Relaxed surfaces of KZnF3 (P63/mmc)

Miller indices refer to the conventional cell with roughly a = 5.8 Å, c = 14.3 Å. A slab's termination, or an adsorbate's site, needn't be the most stable one. Unless it was free, the lattice is the bulk crystal's, which may come from another functional.

A (10-10) slab (54 F, 18 K and 18 Zn atoms), relaxed in r2SCAN with the first 40 atoms held:
90
Lattice="5.7724 0 0 0 14.2805 0 0 0 31.3504" pbc="T T F"
F 1.344 10.71 12.664
F 4.429 10.71 12.664
F 1.543 3.57 12.779
F 4.23 3.57 12.779
Zn 2.886 2.21 13.555
Zn 2.886 4.93 13.555
F 0 8.301 13.572
K 2.886 8.544 13.555
K 2.886 12.876 13.555
F 0 13.12 13.572
F 1.428 1.161 14.397
F 4.345 1.161 14.397
F 1.428 5.979 14.397
F 4.345 5.979 14.397
F 2.886 3.57 15.106
Zn 0 0 15.221
K 0 3.57 15.221
Zn 0 7.14 15.221
K 0 10.71 15.221
F 2.886 10.71 15.336
F 1.428 8.301 16.045
F 4.345 8.301 16.045
F 1.428 13.12 16.045
F 4.345 13.12 16.045
F 0 1.161 16.87
K 2.886 1.404 16.887
K 2.886 5.736 16.887
F 0 5.979 16.87
Zn 2.886 9.35 16.887
Zn 2.886 12.071 16.887
F 1.543 10.71 17.663
F 4.23 10.71 17.663
F 1.344 3.57 17.778
F 4.429 3.57 17.778
Zn 0 2.21 18.554
Zn 0 4.93 18.554
F 2.886 8.301 18.571
K 0 8.544 18.554
K 0 12.876 18.554
F 2.886 13.12 18.571
F 1.271 3.57 7.98
F 4.502 3.57 7.98
Zn 0 2.232 8.713
Zn 0 4.908 8.713
F 1.439 1.082 9.39
F 4.333 1.082 9.39
F 1.439 6.058 9.39
F 4.333 6.058 9.39
K 2.886 3.57 10.097
Zn 2.886 0.086 10.282
F 0 3.57 10.3
Zn 2.886 7.054 10.282
F 0 10.71 10.365
K 2.886 10.71 10.459
F 1.545 8.318 11.036
F 4.228 8.318 11.036
F 1.545 13.102 11.036
F 4.228 13.102 11.036
Zn 0 9.325 11.825
Zn 0 12.095 11.825
F 2.886 1.207 11.88
K 0 1.406 11.943
K 0 5.735 11.943
F 2.886 5.933 11.88
F 1.455 1.173 19.371
F 4.318 1.173 19.371
F 1.455 5.968 19.371
F 4.318 5.968 19.371
Zn 2.886 0.014 20.232
F 0 3.57 20.182
K 2.886 3.57 20.165
Zn 2.886 7.126 20.232
K 2.886 10.71 20.192
F 0 10.71 20.427
F 1.451 8.334 20.99
F 4.321 8.334 20.99
F 1.451 13.087 20.99
F 4.321 13.087 20.99
K 0 1.079 21.734
K 0 6.062 21.734
F 2.886 1.16 21.839
F 2.886 5.98 21.839
Zn 0 9.361 21.986
Zn 0 12.06 21.986
F 1.392 10.71 22.711
F 4.38 10.71 22.711
K 2.886 8.475 23.298
K 2.886 12.945 23.298
F 0 8.061 23.412
F 0 13.36 23.412

A (10-13) slab (54 F, 18 K and 18 Zn atoms), relaxed in r2SCAN with the first 35 atoms held:
90
Lattice="5.7724 0 0 2.8862 20.7086 0 0 0 25.9442" pbc="T T F"
Zn 2.886 7.117 11.091
F 1.458 1.507 11.227
F 4.314 1.507 11.227
F 1.428 8.45 11.27
F 4.345 8.45 11.27
Zn 5.772 9.848 11.542
F 4.345 11.245 11.814
F 7.2 11.245 11.814
F 4.314 18.188 11.856
F 7.231 18.188 11.856
Zn 2.886 12.578 11.993
K 2.886 3.766 12.404
F 4.23 14.078 12.443
F 7.315 14.078 12.443
F 5.772 3.682 12.483
Zn 5.772 1.621 12.568
K 5.772 6.466 12.823
F 2.886 6.621 13.011
F 2.886 20.386 12.969
K 5.772 20.567 13.133
Zn 2.886 18.392 13.265
K 5.772 16.217 13.398
F 5.772 9.454 13.519
F 2.886 16.397 13.562
K 2.886 9.609 13.708
F 2.886 12.393 14.048
Zn 2.886 14.455 13.963
F 1.344 1.997 14.088
F 4.429 1.997 14.088
K 5.772 12.31 14.127
Zn 5.772 3.497 14.538
F 1.458 4.83 14.717
F 4.314 4.83 14.717
F 4.314 18.596 14.675
F 7.231 18.596 14.675
F 2.874 11.908 7.454
F 1.045 5.243 8.068
Zn 2.883 13.585 8.127
F 4.403 14.713 8.329
F 7.13 14.711 8.312
F 1.426 1.145 8.468
F 4.335 1.067 8.463
Zn 5.775 16.105 8.695
F 2.835 7.283 9.031
K 5.698 7.289 9.041
F 4.458 17.513 9.024
F 7.094 17.514 9.027
K 5.721 3.003 9.202
Zn 2.523 5.208 9.203
K 2.92 19.952 9.241
K 2.846 10.076 9.259
Zn 2.885 1.267 9.649
F 2.986 3.44 9.617
F 5.768 10.25 9.633
F 2.874 13.037 10.084
K 5.765 13.104 10.191
F 5.741 20.028 10.325
Zn 5.777 18.159 10.46
F 4.163 5.689 10.609
K 2.893 16.122 10.622
F 5.778 15.891 10.703
F 1.457 5.724 10.867
Zn 2.881 6.17 14.969
F 4.487 14.359 15.175
F 4.229 7.78 15.384
Zn 5.754 8.952 15.353
F 1.323 7.593 15.53
K 5.779 0.224 15.627
F 7.336 14.538 15.603
F 2.878 0.108 15.943
F 7.164 10.326 15.96
Zn 5.79 18.741 15.964
K 2.887 2.784 16.158
F 5.908 16.772 16.408
F 5.772 3.047 16.451
F 4.552 10.273 16.479
Zn 5.69 14.862 16.652
K 2.942 17.162 16.68
K 3.083 12.788 16.782
K 5.759 5.507 16.911
F 2.953 5.906 16.947
F 6.092 12.747 17.279
Zn 6.09 10.911 17.525
F 4.489 19.148 17.542
F 7.161 19.211 17.514
K 2.835 8.375 17.556
F 4.262 14.829 17.855
Zn 5.804 20.515 17.951
F 2.886 1.47 18.614
F 6.556 9.592 18.686

A (10-12) slab (54 F, 18 K and 18 Zn atoms), relaxed in r2SCAN with the first 30 atoms held:
90
Lattice="5.7724 0 0 0 17.4326 0 0 0 27.1891" pbc="T T F"
F 1.458 3.46 11.875
F 4.314 3.46 11.875
Zn 2.886 16.693 11.997
K 0 8.637 12.459
F 2.886 14.689 12.487
K 2.886 5.907 12.582
F 2.886 8.826 12.613
F 0 11.704 12.55
K 0 14.623 12.582
F 0 5.841 12.676
K 2.886 11.893 12.704
Zn 0 3.837 13.166
F 1.428 17.069 13.288
F 4.345 17.069 13.288
F 0 2.012 13.944
K 2.886 2.221 14.069
Zn 0 11.597 14.532
Zn 0 0.115 14.629
F 1.344 4.506 14.582
F 4.429 4.506 14.582
F 1.458 7.408 14.639
F 4.314 7.408 14.639
Zn 2.886 8.831 14.629
F 1.458 10.255 14.62
F 4.314 10.255 14.62
Zn 0 6.065 14.727
F 1.344 13.157 14.676
F 4.429 13.157 14.676
K 2.886 15.442 15.189
F 0 15.651 15.314
F 0 0.013 7.569
F 1.34 6.31 7.914
F 4.433 6.31 7.914
Zn 0 1.704 8.235
K 0 8.439 8.419
F 0 11.843 8.545
F 2.886 14.609 8.479
F 2.886 8.875 8.58
K 2.886 11.539 8.642
K 2.886 17.244 8.586
K 0 14.515 8.696
Zn 2.886 6.691 8.869
F 1.525 2.245 9.094
F 4.247 2.245 9.094
F 2.886 4.828 9.927
K 0 5.337 9.896
Zn 2.886 14.468 10.426
Zn 2.886 3.034 10.536
F 1.552 7.399 10.498
F 4.22 7.399 10.498
Zn 0 11.654 10.504
Zn 2.886 8.889 10.609
F 1.471 10.332 10.609
F 4.301 10.332 10.609
F 1.41 13.188 10.584
F 4.362 13.188 10.584
F 1.528 16.118 10.561
F 4.245 16.118 10.561
F 2.886 1.126 11.239
K 0 0.977 11.415
F 1.445 0.531 16.001
F 4.327 0.531 16.001
Zn 0 13.816 16.084
K 2.886 5.931 16.591
F 2.886 8.733 16.616
F 0 11.871 16.614
F 2.886 3.02 16.677
F 0 5.948 16.699
K 2.886 11.52 16.734
K 0 3.169 16.752
K 0 8.959 16.88
Zn 2.886 1.022 17.294
F 1.396 14.318 17.432
F 4.377 14.318 17.432
F 2.886 16.609 18.237
K 0 17.077 18.153
F 1.572 1.774 18.615
F 4.2 1.774 18.615
Zn 2.886 8.768 18.642
Zn 2.886 14.733 18.591
Zn 2.886 3.333 18.691
Zn 0 6.035 18.687
F 1.543 10.154 18.674
F 4.23 10.154 18.674
F 1.412 4.594 18.785
F 4.361 4.594 18.785
F 1.455 7.348 18.76
F 4.317 7.348 18.76
K 0 11.969 19.351
F 2.886 13.569 19.973

A (10-12) slab (54 F, 18 K and 18 Zn atoms), relaxed in r2SCAN:
90
Lattice="5.7724 0 0 0 17.4326 0 0 0 27.8454" pbc="T T F"
F 2.886 7.909 6.854
K 0 9.223 7.759
F 0 11.803 7.902
Zn 2.886 6.734 8.242
K 0 14.535 8.162
F 1.396 2.429 8.603
F 4.377 2.429 8.603
F 2.886 5.013 8.873
K 0 4.456 8.973
F 1.538 7.636 9.395
F 4.234 7.636 9.395
Zn 2.886 2.843 9.664
Zn 0 11.728 9.816
F 1.442 13.198 9.859
F 4.33 13.198 9.859
F 1.561 15.936 9.865
F 4.212 15.936 9.865
Zn 2.886 9.006 10.033
F 1.425 10.266 9.992
F 4.347 10.266 9.992
Zn 2.886 14.452 10.004
K 0 0.942 10.167
F 2.886 1.145 10.801
F 1.494 3.621 11.096
F 4.279 3.621 11.096
Zn 2.886 16.743 11.329
K 0 8.652 11.797
F 0 11.845 11.821
K 2.886 5.767 11.854
F 2.886 8.482 11.911
F 2.886 14.714 11.949
F 0 5.981 12.005
K 2.886 11.932 12.043
K 0 14.659 12.051
Zn 0 3.87 12.354
F 1.406 16.967 12.623
F 4.366 16.967 12.623
F 0 2.02 13.113
K 2.886 2.232 13.258
F 1.452 10.222 13.703
F 4.321 10.222 13.703
F 1.338 4.526 13.818
F 4.434 4.526 13.818
Zn 0 11.599 13.804
Zn 0 0.115 13.923
Zn 2.886 8.831 13.923
Zn 0 6.064 14.041
F 1.338 13.136 14.028
F 4.434 13.136 14.028
F 1.452 7.441 14.142
F 4.321 7.441 14.142
K 2.886 15.431 14.587
F 0 15.643 14.733
F 1.406 0.695 15.222
F 4.366 0.695 15.222
Zn 0 13.793 15.492
K 0 3.003 15.794
K 2.886 5.73 15.802
F 0 11.682 15.84
F 2.886 2.949 15.897
F 2.886 9.181 15.934
F 0 5.817 16.025
K 0 9.011 16.049
K 2.886 11.896 15.992
Zn 2.886 0.919 16.516
F 1.494 14.042 16.749
F 4.279 14.042 16.749
F 2.886 16.518 17.044
K 0 16.72 17.678
Zn 2.886 3.21 17.841
Zn 2.886 8.657 17.813
F 1.425 7.396 17.854
F 4.347 7.396 17.854
F 1.561 1.726 17.981
F 4.212 1.726 17.981
F 1.442 4.464 17.987
F 4.33 4.464 17.987
Zn 0 5.935 18.029
Zn 2.886 14.819 18.182
F 1.538 10.026 18.45
F 4.234 10.026 18.45
K 0 13.207 18.872
F 2.886 12.649 18.972
F 1.396 15.234 19.242
F 4.377 15.234 19.242
Zn 2.886 10.929 19.603
K 0 3.128 19.684
F 0 5.86 19.944
K 0 8.44 20.087
F 2.886 9.754 20.991

A (10-10) slab (54 F, 18 K and 18 Zn atoms), relaxed in r2SCAN:
90
Lattice="5.7724 0 0 0 14.2805 0 0 0 30.4421" pbc="T T F"
F 1.282 3.57 7.897
F 4.49 3.57 7.897
Zn 0 2.256 8.639
Zn 0 4.885 8.639
K 0 8.423 8.823
F 2.886 8.616 8.826
F 2.886 12.805 8.826
K 0 12.998 8.823
F 1.359 1.002 9.248
F 4.413 1.002 9.248
F 1.359 6.138 9.248
F 4.413 6.138 9.248
K 2.886 3.57 10.056
Zn 2.886 7.193 10.132
Zn 2.886 14.228 10.132
F 0 3.57 10.228
F 0 10.71 10.312
K 2.886 10.71 10.411
F 1.425 8.223 11.203
F 4.347 8.223 11.203
F 1.425 13.198 11.203
F 4.347 13.198 11.203
F 2.886 1.28 11.657
F 2.886 5.86 11.657
K 0 1.38 11.869
K 0 5.76 11.869
Zn 0 9.343 11.97
Zn 0 12.078 11.97
F 1.351 10.71 12.667
F 4.421 10.71 12.667
F 1.532 3.57 12.754
F 4.24 3.57 12.754
Zn 2.886 2.196 13.448
Zn 2.886 4.945 13.448
K 2.886 8.543 13.634
K 2.886 12.878 13.634
F 0 8.461 13.751
F 0 12.96 13.751
F 1.449 1.078 14.261
F 4.324 1.078 14.261
F 1.449 6.062 14.261
F 4.324 6.062 14.261
F 2.886 3.57 15.03
K 0 3.57 15.103
Zn 0 0 15.221
Zn 0 7.14 15.221
K 0 10.71 15.339
F 2.886 10.71 15.412
F 1.449 8.219 16.181
F 4.324 8.219 16.181
F 1.449 13.202 16.181
F 4.324 13.202 16.181
F 0 1.32 16.691
F 0 5.82 16.691
K 2.886 1.403 16.808
K 2.886 5.738 16.808
Zn 2.886 9.336 16.994
Zn 2.886 12.085 16.994
F 1.532 10.71 17.688
F 4.24 10.71 17.688
F 1.351 3.57 17.775
F 4.421 3.57 17.775
Zn 0 2.203 18.473
Zn 0 4.938 18.473
K 0 8.52 18.573
K 0 12.9 18.573
F 2.886 8.42 18.785
F 2.886 13.001 18.785
F 1.425 1.082 19.239
F 4.347 1.082 19.239
F 1.425 6.058 19.239
F 4.347 6.058 19.239
K 2.886 3.57 20.032
F 0 3.57 20.13
F 0 10.71 20.214
Zn 2.886 0.052 20.31
Zn 2.886 7.088 20.31
K 2.886 10.71 20.387
F 1.359 8.142 21.194
F 4.413 8.142 21.194
F 1.359 13.279 21.194
F 4.413 13.279 21.194
K 0 1.283 21.619
F 2.886 1.476 21.616
F 2.886 5.664 21.616
K 0 5.857 21.619
Zn 0 9.396 21.803
Zn 0 12.025 21.803
F 1.282 10.71 22.545
F 4.49 10.71 22.545

A (11-23) slab (90 F, 30 K and 30 Zn atoms), relaxed in r2SCAN with the first 63 atoms held:
150
Lattice="9.9981 0 0 4.999 16.7004 0 0 0 29.1641" pbc="T T F"
Zn 8.332 6.499 12.026
Zn 9.998 12.211 12.114
Zn 6.665 1.223 12.202
K 3.333 1.912 12.62
F 12.44 16.064 12.646
F 8.349 2.12 12.746
F 9.174 4.846 12.729
F 4.175 4.862 12.703
K 4.999 7.662 12.731
F 9.883 7.662 12.731
F 9.174 10.478 12.733
F 8.349 13.204 12.716
F 4.175 10.463 12.759
K 13.331 13.412 12.842
F 7.441 15.961 12.816
Zn 9.998 3.113 13.348
Zn 6.665 14.101 13.26
Zn 8.332 8.825 13.436
F 1.649 4.106 13.95
F 7.556 6.966 13.88
K 11.664 9.514 13.854
F 10.822 12.464 13.937
F 0.824 1.38 13.967
F 5.823 1.364 13.993
F 6.648 9.722 13.98
F 5.823 12.448 13.963
F 5.114 15.264 13.965
K 9.998 15.264 13.965
K 6.665 4.314 14.076
F 2.557 6.862 14.05
Zn 3.333 5.002 14.494
Zn 4.999 10.715 14.582
Zn 6.665 16.427 14.67
K 8.332 0.416 15.088
F 7.441 14.568 15.114
F 3.35 0.624 15.214
F 4.175 3.349 15.197
F 9.174 3.365 15.171
F 4.884 6.166 15.199
K 9.998 6.166 15.199
F 4.175 8.982 15.201
F 9.174 8.966 15.227
F 13.348 11.708 15.184
K 8.332 11.916 15.31
F 12.44 14.464 15.284
Zn 11.664 12.605 15.728
Zn 4.999 1.616 15.816
Zn 3.333 7.329 15.904
F 2.557 5.469 16.348
K 6.665 8.018 16.322
F 6.648 2.609 16.418
F 11.647 8.226 16.448
F 5.823 10.967 16.405
F 10.822 10.951 16.431
K 4.999 13.768 16.433
F 10.113 13.768 16.433
F 10.822 16.584 16.435
K 1.666 2.817 16.544
F 7.556 5.366 16.518
F 5.823 16.568 16.461
Zn 8.332 3.506 16.962
Zn 9.998 9.219 17.05
Zn 11.664 14.931 17.138
F 2.547 2.014 7.92
F 8.264 15.972 7.898
Zn 1.759 0.214 8.349
F 5.901 14.957 8.807
F 10.189 1.124 8.924
K 4.874 1.359 8.92
F 11.695 7.309 9.023
K 11.414 12.624 9.127
F 10.794 15.134 9.122
F 10.592 4.097 9.202
F 6.019 4.291 9.233
K 6.606 6.818 9.231
F 12.423 10.048 9.24
Zn 1.684 2.636 9.588
Zn 3.232 8.032 9.691
Zn 4.923 13.769 9.787
K 8.347 3.411 10.064
F 4.827 9.103 10.115
F 4.48 11.948 10.064
F 8.949 6.489 10.226
F 2.408 0.752 10.279
F 4.211 6.404 10.278
K 10.103 8.938 10.285
F 9.228 11.848 10.34
K 8.451 14.924 10.285
F 7.383 0.77 10.362
F 3.34 3.478 10.402
F 13.273 14.484 10.4
Zn 11.626 15.624 10.743
Zn 4.967 4.54 10.831
Zn 3.388 10.414 10.904
K 11.498 5.569 11.044
K 6.806 11.014 11.331
K 9.953 0.205 11.374
F 2.58 8.606 11.539
F 5.923 13.838 11.469
F 5.092 0.056 11.568
F 0.818 2.724 11.577
F 7.51 8.477 11.615
F 11.84 11.44 11.627
F 5.822 2.907 11.713
F 6.563 5.67 11.653
F 10.8 13.997 11.685
K 8.354 15.58 17.16
K 5.034 4.588 17.503
F 9.168 7.493 17.63
K 3.21 10.284 17.559
F 9.371 1.87 17.714
F 9.894 4.651 17.68
F 8.204 10.124 17.71
F 7.501 12.957 17.695
F 12.356 13.096 17.744
F 13.329 15.788 17.68
F 4.357 1.86 17.795
F 3.99 7.611 17.795
Zn 6.554 11.035 18.248
Zn 10.013 0.083 18.282
Zn 8.327 5.794 18.389
K 11.527 6.502 18.708
K 9.896 12.169 18.671
F 7.606 3.913 18.806
F 6.699 6.925 18.815
F 10.761 9.624 18.847
F 2.585 3.828 18.868
F 5.845 14.994 18.871
K 6.894 1.409 18.957
F 5.154 12.367 19.004
F 10.59 15.16 18.989
F 5.583 9.498 19.177
F 2.68 0.338 19.273
Zn 5.059 7.669 19.395
Zn 6.812 13.417 19.48
Zn 3.6 2.155 19.614
K 13.457 14.411 19.882
F 9.18 0.268 19.983
K 8.585 8.677 19.996
F 7.514 11.628 19.983
F 4.883 3.681 20.134
F 9.168 6.175 20.062
Zn 9.119 15.958 20.061
K 10.105 3.633 20.283
F 4.157 6.488 20.486
F 8.255 14.332 20.451
F 4.952 0.815 20.614
Zn 3.295 4.584 20.725
F 2.627 2.7 21.219
F 1.746 5.451 21.182

A (11-22) slab (72 F, 24 K and 24 Zn atoms), relaxed in r2SCAN with the first 50 atoms held:
120
Lattice="9.9981 0 0 0 15.4031 0 0 0 25.8425" pbc="T T F"
K 8.332 4.236 10.847
K 6.665 11.938 10.847
F 3.35 4.462 10.938
F 1.649 12.164 10.938
F 2.442 1.725 11.281
F 2.557 9.426 11.281
Zn 4.999 5.538 11.373
Zn 0 13.24 11.373
F 7.441 1.65 11.465
F 7.556 9.352 11.465
F 6.648 6.615 11.808
F 8.349 14.316 11.808
K 1.666 6.84 11.899
K 3.333 14.542 11.899
Zn 8.332 7.587 12.201
Zn 6.665 15.289 12.201
F 0.824 3.915 12.29
F 5.823 3.927 12.262
F 4.175 11.617 12.29
F 9.174 11.628 12.262
K 0 1.147 12.711
F 5.114 1.147 12.711
K 4.999 8.848 12.711
F 9.883 8.848 12.711
F 4.175 6.08 13.132
F 0.824 13.781 13.132
Zn 6.665 2.408 13.221
F 9.174 6.068 13.16
Zn 8.332 10.109 13.221
F 5.823 13.77 13.16
K 3.333 3.155 13.523
K 1.666 10.856 13.523
F 8.349 3.38 13.614
F 6.648 11.082 13.614
F 7.441 0.643 13.956
Zn 0 4.457 14.049
F 7.556 8.345 13.956
Zn 4.999 12.158 14.049
F 2.442 0.569 14.141
F 2.557 8.27 14.141
F 1.649 5.533 14.484
F 3.35 13.234 14.484
K 6.665 5.759 14.575
K 8.332 13.46 14.575
F 0.824 2.845 14.937
Zn 3.333 6.505 14.877
F 4.175 10.547 14.937
Zn 1.666 14.207 14.877
F 5.823 2.834 14.966
F 9.174 10.535 14.966
F 8.389 5.781 7.675
F 6.608 13.483 7.675
F 0.668 0.135 7.964
F 5.712 0.578 8.045
F 4.331 7.837 7.964
F 9.285 8.279 8.045
Zn 7.138 4.585 8.163
Zn 7.859 12.286 8.163
K 3.248 5.53 8.422
K 1.751 13.231 8.422
F 7.245 2.86 8.635
F 7.752 10.561 8.635
F 2.497 2.749 8.842
Zn 9.967 6.718 8.763
F 2.502 10.45 8.842
Zn 5.03 14.42 8.763
K 8.284 0.527 9.04
K 6.713 8.229 9.04
F 1.716 7.542 9.251
F 3.283 15.243 9.251
Zn 1.605 0.974 9.4
F 0.721 5.02 9.409
F 5.768 5.132 9.354
Zn 3.394 8.676 9.4
F 4.278 12.721 9.409
F 9.229 12.834 9.354
K 4.882 2.128 10.007
K 0.117 9.829 10.007
F 0.094 2.242 10.08
F 4.905 9.943 10.08
Zn 1.633 3.471 10.51
F 9.03 6.913 10.492
Zn 3.366 11.172 10.51
F 5.967 14.614 10.492
F 4.144 7.139 10.601
F 0.855 14.84 10.601
F 0.105 0.004 15.34
F 4.894 7.705 15.34
K 4.981 0.145 15.521
K 0.018 7.847 15.521
F 9.1 5.014 15.817
F 5.897 12.716 15.817
Zn 1.67 1.324 15.958
F 4.162 4.995 16.048
Zn 3.329 9.025 15.958
F 0.837 12.696 16.048
K 8.214 1.916 16.278
F 3.269 2.462 16.296
K 6.783 9.618 16.278
F 1.73 10.164 16.296
F 2.551 7.23 16.627
F 2.448 14.931 16.627
Zn 5.039 3.328 16.71
Zn 9.959 11.03 16.71
F 7.418 7.117 16.923
F 7.579 14.819 16.923
K 1.463 4.354 17.158
K 3.536 12.055 17.158
F 6.459 4.594 17.444
F 8.538 12.296 17.444
F 0.599 1.757 17.506
F 5.79 1.818 17.493
Zn 8.178 5.514 17.526
F 4.4 9.458 17.506
F 9.207 9.52 17.493
Zn 6.819 13.215 17.526
K 4.948 6.933 17.872
K 0.051 14.634 17.872
F 9.518 5.087 18.668
F 5.479 12.789 18.668

A (11-22) slab (72 F, 24 K and 24 Zn atoms), relaxed in r2SCAN with the first 44 atoms held:
120
Lattice="9.9981 0 0 0 15.4031 0 0 0 26.2634" pbc="T T F"
K 3.333 3.155 11.268
K 1.666 10.856 11.268
F 8.349 3.38 11.359
F 6.648 11.082 11.359
F 7.441 0.643 11.701
F 7.556 8.345 11.701
Zn 0 4.457 11.794
Zn 4.999 12.158 11.794
F 2.442 0.569 11.886
F 2.557 8.27 11.886
F 1.649 5.533 12.229
F 3.35 13.234 12.229
K 6.665 5.759 12.32
K 8.332 13.46 12.32
Zn 3.333 6.505 12.622
Zn 1.666 14.207 12.622
F 0.824 2.845 12.682
F 5.823 2.834 12.711
F 4.175 10.547 12.682
F 9.174 10.535 12.711
F 0.115 0.065 13.132
K 4.999 0.065 13.132
K 0 7.767 13.132
F 4.884 7.767 13.132
Zn 1.666 1.326 13.641
F 4.175 4.986 13.581
F 9.174 4.998 13.553
Zn 3.333 9.028 13.641
F 0.824 12.688 13.581
F 5.823 12.699 13.553
K 8.332 2.073 13.943
K 6.665 9.775 13.943
F 3.35 2.299 14.035
F 1.649 10 14.035
F 2.557 7.263 14.377
F 2.442 14.965 14.377
Zn 4.999 3.375 14.47
Zn 0 11.077 14.47
F 7.556 7.189 14.562
F 7.441 14.89 14.562
F 6.648 4.451 14.905
F 8.349 12.153 14.905
K 1.666 4.677 14.996
K 3.333 12.378 14.996
F 4.536 11.408 7.18
K 9.917 9.673 7.959
F 3.418 4.703 8.084
Zn 3.162 11.092 8.316
F 9.379 7.05 8.351
F 1.435 11.995 8.354
F 5.675 14.63 8.367
F 0.838 14.766 8.446
Zn 2.19 3.479 8.568
F 4.246 7.233 8.573
K 6.476 12.226 8.689
K 8.279 4.437 8.836
F 2.356 9.498 8.911
F 2.206 1.762 9.057
Zn 4.966 5.647 9.198
F 7.552 9.346 9.216
Zn 0.054 13.251 9.179
F 7.546 1.707 9.274
K 3.328 14.803 9.454
F 6.743 6.431 9.632
K 1.766 7.059 9.615
F 8.313 14.164 9.623
F 0.829 4.13 9.736
F 9.126 11.575 9.743
F 5.739 3.952 9.813
Zn 6.65 15.311 9.834
Zn 8.348 7.58 9.906
F 4.101 11.558 10.026
K 9.906 0.941 10.386
K 5.049 8.901 10.414
F 5.096 1.195 10.515
F 9.884 8.887 10.498
Zn 6.635 2.395 10.925
F 4.038 5.781 10.941
F 9.166 6.045 10.967
Zn 8.324 10.127 10.961
F 0.814 13.547 10.983
F 5.845 13.769 10.99
F 5.831 1.787 15.296
F 0.961 2.05 15.323
Zn 8.362 5.437 15.338
F 9.152 9.466 15.274
F 4.185 9.688 15.28
Zn 6.674 13.108 15.303
F 9.901 6.637 15.749
F 5.113 14.348 15.765
K 9.948 14.334 15.849
K 5.091 6.891 15.877
F 0.898 11.677 16.238
Zn 6.649 0.251 16.358
Zn 8.347 7.924 16.429
F 4.17 3.702 16.527
F 9.259 3.88 16.451
F 5.871 11.66 16.521
K 3.233 0.773 16.648
F 8.255 1.4 16.632
F 6.684 9.071 16.641
K 1.671 8.432 16.809
F 7.451 6.125 16.989
F 7.445 13.889 17.047
Zn 0.033 2.185 17.065
Zn 4.945 9.984 17.085
F 2.793 6.07 17.207
K 6.718 3.395 17.427
F 2.643 13.737 17.353
K 8.521 11.008 17.575
F 0.753 0.599 17.69
Zn 2.809 4.353 17.696
F 4.161 8.469 17.818
F 5.618 0.782 17.912
F 9.322 8.605 17.896
F 3.564 11.24 17.909
Zn 1.837 12.143 17.947
F 1.581 3.129 18.18
K 5.08 13.562 18.305
F 0.463 11.827 19.084

A (10-13) slab (54 F, 18 K and 18 Zn atoms), relaxed in r2SCAN with the first 37 atoms held:
90
Lattice="5.7724 0 0 2.8862 20.7086 0 0 0 26.6676" pbc="T T F"
F 1.428 8.45 11.27
F 4.345 8.45 11.27
Zn 5.772 9.848 11.542
F 4.345 11.245 11.814
F 7.2 11.245 11.814
F 4.314 18.188 11.856
F 7.231 18.188 11.856
Zn 2.886 12.578 11.993
K 2.886 3.766 12.404
F 4.23 14.078 12.443
F 7.315 14.078 12.443
F 5.772 3.682 12.483
Zn 5.772 1.621 12.568
K 5.772 6.466 12.823
F 2.886 6.621 13.011
F 2.886 20.386 12.969
K 5.772 20.567 13.133
Zn 2.886 18.392 13.265
K 5.772 16.217 13.398
F 5.772 9.454 13.519
F 2.886 16.397 13.562
K 2.886 9.609 13.708
F 2.886 12.393 14.048
Zn 2.886 14.455 13.963
F 1.344 1.997 14.088
F 4.429 1.997 14.088
K 5.772 12.31 14.127
Zn 5.772 3.497 14.538
F 1.458 4.83 14.717
F 4.314 4.83 14.717
F 4.314 18.596 14.675
F 7.231 18.596 14.675
Zn 2.886 6.228 14.989
F 1.458 7.625 15.261
F 4.314 7.625 15.261
F 4.345 14.568 15.304
F 7.2 14.568 15.304
F 1.31 5.208 7.949
F 4.462 5.208 7.949
K 5.772 7.291 8.834
Zn 2.886 5.377 8.866
F 2.886 7.482 9.046
F 4.281 17.62 9.139
F 7.264 17.62 9.139
F 2.886 3.151 9.48
K 5.772 3.809 9.542
K 2.886 10.221 9.589
F 5.772 10.257 9.612
F 5.772 20.3 9.633
K 2.886 19.506 9.795
Zn 2.886 1.371 9.918
F 2.886 12.986 10.093
K 5.772 13.219 10.299
Zn 5.772 17.621 10.259
K 2.886 15.868 10.405
F 1.574 5.606 10.723
F 4.199 5.606 10.723
F 5.772 15.778 10.874
Zn 2.886 7.111 11.01
F 1.471 1.504 11.309
F 4.301 1.504 11.309
Zn 5.772 9.058 15.432
K 5.772 0.05 15.683
F 2.886 0.142 15.837
K 2.886 2.738 15.914
F 4.471 10.51 15.946
F 7.074 10.51 15.946
Zn 5.772 18.673 15.986
K 2.886 17.073 16.362
F 5.772 3.224 16.575
Zn 5.772 14.772 16.552
F 5.772 16.685 16.635
K 5.772 6.096 16.813
K 2.886 12.373 16.955
F 2.886 5.586 17.227
F 5.772 13.156 17.408
F 5.772 8.603 17.451
F 4.455 19.208 17.455
F 7.09 19.208 17.455
K 2.886 9.063 17.628
Zn 5.772 10.773 17.68
Zn 5.772 20.647 17.817
F 1.513 1.326 18.183
F 4.26 1.326 18.183
Zn 5.772 2.511 18.403
Zn 2.886 4.435 18.688
F 1.554 10.956 18.652
F 4.218 10.956 18.652
F 1.249 3.878 19.224
F 4.524 3.878 19.224
